Relaxed crystal structures

FeGa2Te4 (I-4), relaxed in r2SCAN+rVV10:
{"group": "I-4", "cell": {"a": 6.017, "c": 11.638}, "sites": [["Fe", "2a", 0, 0, 0], ["Ga", "2b", 0, 0, 0.5], ["Ga", "2c", 0, 0.5, 0.25], ["Te", "8g", 0.2642, 0.235, 0.1321]]}

CuFe2GaTe4 (I-42m), relaxed in r2SCAN+rVV10:
{"group": "I-42m", "cell": {"a": 5.96, "c": 12.23}, "sites": [["Cu", "2a", 0, 0, 0], ["Fe", "4d", 0, 0.5, 0.25], ["Ga", "2b", 0, 0, 0.5], ["Te", "8i", 0.2557, 0.2557, 0.3759]]}

Cu2FeGaTe4 (I-4), relaxed in r2SCAN+rVV10:
{"group": "I-4", "cell": {"a": 5.953, "c": 11.961}, "sites": [["Cu", "2a", 0, 0, 0], ["Ga", "2b", 0, 0, 0.5], ["Cu", "2c", 0, 0.5, 0.25], ["Fe", "2d", 0, 0.5, 0.75], ["Te", "8g", 0.2414, 0.247, 0.1266]]}

K2FeGaTe4 (I-42m), relaxed in r2SCAN+rVV10:
{"group": "I-42m", "cell": {"a": 8.514, "c": 6.901}, "sites": [["Fe", "2a", 0, 0, 0], ["Ga", "2b", 0, 0, 0.5], ["K", "4c", 0, 0.5, 0], ["Te", "8i", 0.1657, 0.1657, 0.248]]}

Na2FeGaTe4 (I-42m), relaxed in r2SCAN+rVV10:
{"group": "I-42m", "cell": {"a": 8.127, "c": 6.789}, "sites": [["Fe", "2a", 0, 0, 0], ["Ga", "2b", 0, 0, 0.5], ["Na", "4c", 0, 0.5, 0], ["Te", "8i", 0.1749, 0.1749, 0.2479]]}

FeIn2GaTe4 (C2), relaxed in r2SCAN+rVV10:
{"group": "C2", "cell": {"a": 10.645, "b": 8.504, "c": 6.613, "beta": 127.46}, "sites": [["Fe", "2a", 0, 0, 0], ["In", "2a", 0, 0.4653, 0], ["In", "2b", 0, 0.5477, 0.5], ["Ga", "2b", 0, 0.0122, 0.5], ["Te", "4c", 0.1709, 0.1755, 0.9275], ["Te", "4c", 0.1729, 0.8395, 0.4213]]}

FeGaTe2 (C2/m), relaxed in r2SCAN+rVV10:
{"group": "C2/m", "cell": {"a": 7.049, "b": 4.026, "c": 15.759, "beta": 91.2}, "sites": [["Fe", "4i", 0.1799, 0, 0.456], ["Ga", "4i", 0.4958, 0, 0.9233], ["Te", "4i", 0.1502, 0, 0.6221], ["Te", "4i", 0.1757, 0, 0.1569]]}

Cu2FeGaTe4 (P-4m2), relaxed in r2SCAN+rVV10:
{"group": "P-4m2", "cell": {"a": 4.062, "c": 12.207}, "sites": [["Fe", "1a", 0, 0, 0], ["Cu", "1b", 0.5, 0.5, 0], ["Ga", "1c", 0.5, 0.5, 0.5], ["Cu", "1d", 0, 0, 0.5], ["Te", "2g", 0, 0.5, 0.1324], ["Te", "2g", 0, 0.5, 0.6409]]}

Li2FeGaTe4 (P-4m2), relaxed in r2SCAN+rVV10:
{"group": "P-4m2", "cell": {"a": 4.261, "c": 11.916}, "sites": [["Fe", "1a", 0, 0, 0], ["Li", "1b", 0.5, 0.5, 0], ["Ga", "1c", 0.5, 0.5, 0.5], ["Li", "1d", 0, 0, 0.5], ["Te", "2g", 0, 0.5, 0.1295], ["Te", "2g", 0, 0.5, 0.6384]]}

CuFeGa2Te4 (P3m1), relaxed in r2SCAN+rVV10:
{"group": "P3m1", "cell": {"a": 4.059, "c": 15.589}, "sites": [["Fe", "1b", "1/3", "2/3", 0.045], ["Cu", "1c", "2/3", "1/3", 0.953], ["Te", "1b", "1/3", "2/3", 0.8815], ["Te", "1c", "2/3", "1/3", 0.1204], ["Ga", "1a", 0, 0, 0.4244], ["Ga", "1a", 0, 0, 0.5793], ["Te", "1b", "1/3", "2/3", 0.3434], ["Te", "1c", "2/3", "1/3", 0.6599]]}

Ag2FeGaTe4 (P-4m2), relaxed in r2SCAN+rVV10:
{"group": "P-4m2", "cell": {"a": 4.295, "c": 12.808}, "sites": [["Fe", "1a", 0, 0, 0], ["Ag", "2f", 0.5, 0.5, 0.2446], ["Ga", "1d", 0, 0, 0.5], ["Te", "2g", 0, 0.5, 0.1108], ["Te", "2g", 0, 0.5, 0.6214]]}
